Relaxed structures: F-43m TiPtGe(100) on I41/amd BaCu2O2(001)

2 cells of TiPtGe(100) on 1 of BaCu2O2(001), with [001] along [100]; the film is strained by −4.1% and −4.1% in the plane and +5.0% along its normal. The learned potential PET-MAD placed the film on the substrate, for up to three pairs of terminations. DFT then relaxed up to 6 Å on each side of the interface, with the rest of the substrate held and the rest of the film rigid, and the same atoms of each slab alone.

The interface (8 Ba, 16 Cu, 16 Ge, 16 O, 16 Pt and 16 Ti atoms), relaxed in r2SCAN+rVV10:
88
Lattice="5.6927 0 0 0 5.6927 0 0 0 57.6" pbc="T T F"
Ba 2.846 5.625 6.95
O 5.657 0.018 6.986
Cu 5.679 1.822 7.015
O 2.84 2.892 7.366
Cu 1.48 2.893 8.559
Cu 4.196 2.895 8.565
Ba 5.687 0.007 9.59
O 5.687 2.953 9.627
O 2.843 0.006 9.668
Cu 2.845 1.444 10.826
Cu 2.845 4.246 10.814
O 2.846 2.846 12.026
Ba 0 2.846 12.13
O 0 0 12.233
Cu 1.423 0 13.383
Cu 4.269 0 13.383
O 2.846 0 14.533
Ba 2.846 2.846 14.636
O 0 2.846 14.74
Cu 0 1.423 15.89
Cu 0 4.269 15.89
O 0 0 17.04
Ba 2.846 0 17.143
O 2.846 2.846 17.247
Cu 1.423 2.846 18.397
Cu 4.269 2.846 18.397
O 0 2.846 19.546
Ba 0 0 19.65
O 2.846 0 19.754
Cu 2.838 1.432 20.857
Cu 2.839 4.259 20.857
O 2.817 2.844 21.987
Ba 5.663 2.851 22.159
O 0.043 0.145 22.271
Cu 4.322 5.677 23.426
Cu 1.363 5.678 23.566
O 2.91 5.537 24.544
Ba 2.783 2.875 24.561
O 5.154 2.705 25.416
Cu 5.521 4.569 25.371
Pt 1.022 0.858 26.227
Ti 5.144 2.618 27.334
Ti 2.543 5.189 27.558
Ge 2.408 2.467 27.683
Ge 5.197 5.263 27.717
Pt 3.848 1.057 29.173
Pt 1.003 3.91 29.182
Ti 2.428 2.477 30.728
Ge 5.27 2.482 30.71
Ge 2.432 5.322 30.729
Ti 5.279 5.331 30.733
Pt 1.006 1.057 32.29
Pt 3.852 3.903 32.29
Ge 2.428 2.479 33.847
Ti 5.276 2.479 33.849
Ti 2.429 5.326 33.849
Ge 5.274 5.326 33.847
Pt 3.852 1.057 35.408
Pt 1.006 3.903 35.408
Ti 2.429 2.479 36.967
Ge 5.274 2.479 36.965
Ge 2.428 5.326 36.965
Ti 5.276 5.326 36.967
Pt 1.006 1.057 38.526
Pt 3.852 3.903 38.526
Ge 2.428 2.479 40.084
Ti 5.276 2.479 40.085
Ti 2.429 5.326 40.085
Ge 5.274 5.326 40.084
Pt 3.852 1.057 41.645
Pt 1.006 3.903 41.645
Ti 2.429 2.479 43.203
Ge 5.274 2.479 43.202
Ge 2.428 5.326 43.202
Ti 5.276 5.326 43.203
Pt 1.006 1.057 44.763
Pt 3.852 3.903 44.763
Ge 2.428 2.479 46.297
Ti 5.277 2.48 46.32
Ti 2.43 5.327 46.322
Ge 5.277 5.328 46.296
Pt 3.852 1.06 47.852
Pt 1.005 3.903 47.852
Ti 2.313 2.364 49.413
Ti 5.39 5.442 49.409
Ge 5.348 2.406 49.471
Ge 2.356 5.399 49.47
Pt 3.854 3.904 50.661

The strained slab of F-43m TiPtGe(100) alone (16 Ge, 16 Pt and 16 Ti atoms), relaxed in r2SCAN+rVV10:
48
Lattice="5.6927 0 0 0 5.6927 0 0 0 38.4" pbc="T T F"
Pt 1.013 1.042 6.993
Ge 2.518 2.547 8.22
Ge 5.201 5.231 8.22
Ti 5.178 2.571 8.292
Ti 2.541 5.208 8.293
Pt 3.859 1.043 9.868
Pt 1.013 3.889 9.868
Ti 2.435 2.465 11.399
Ge 5.279 2.47 11.411
Ge 2.44 5.309 11.411
Ti 5.284 5.313 11.399
Pt 1.013 1.043 12.966
Pt 3.859 3.889 12.966
Ge 2.435 2.465 14.524
Ti 5.282 2.465 14.525
Ti 2.436 5.311 14.525
Ge 5.281 5.312 14.524
Pt 3.859 1.043 16.084
Pt 1.013 3.889 16.084
Ti 2.436 2.465 17.643
Ge 5.281 2.465 17.642
Ge 2.435 5.312 17.642
Ti 5.282 5.311 17.643
Pt 1.013 1.043 19.203
Pt 3.859 3.889 19.203
Ge 2.435 2.465 20.76
Ti 5.282 2.465 20.762
Ti 2.436 5.311 20.762
Ge 5.281 5.312 20.76
Pt 3.859 1.043 22.321
Pt 1.013 3.889 22.321
Ti 2.436 2.465 23.88
Ge 5.281 2.465 23.878
Ge 2.435 5.312 23.878
Ti 5.282 5.311 23.88
Pt 1.013 1.043 25.439
Pt 3.859 3.889 25.439
Ge 2.435 2.465 26.973
Ti 5.284 2.466 26.996
Ti 2.437 5.312 26.999
Ge 5.284 5.314 26.973
Pt 3.859 1.046 28.528
Pt 1.012 3.889 28.529
Ti 2.32 2.349 30.089
Ge 5.355 2.392 30.147
Ge 2.363 5.384 30.146
Ti 5.397 5.428 30.086
Pt 3.86 3.89 31.337
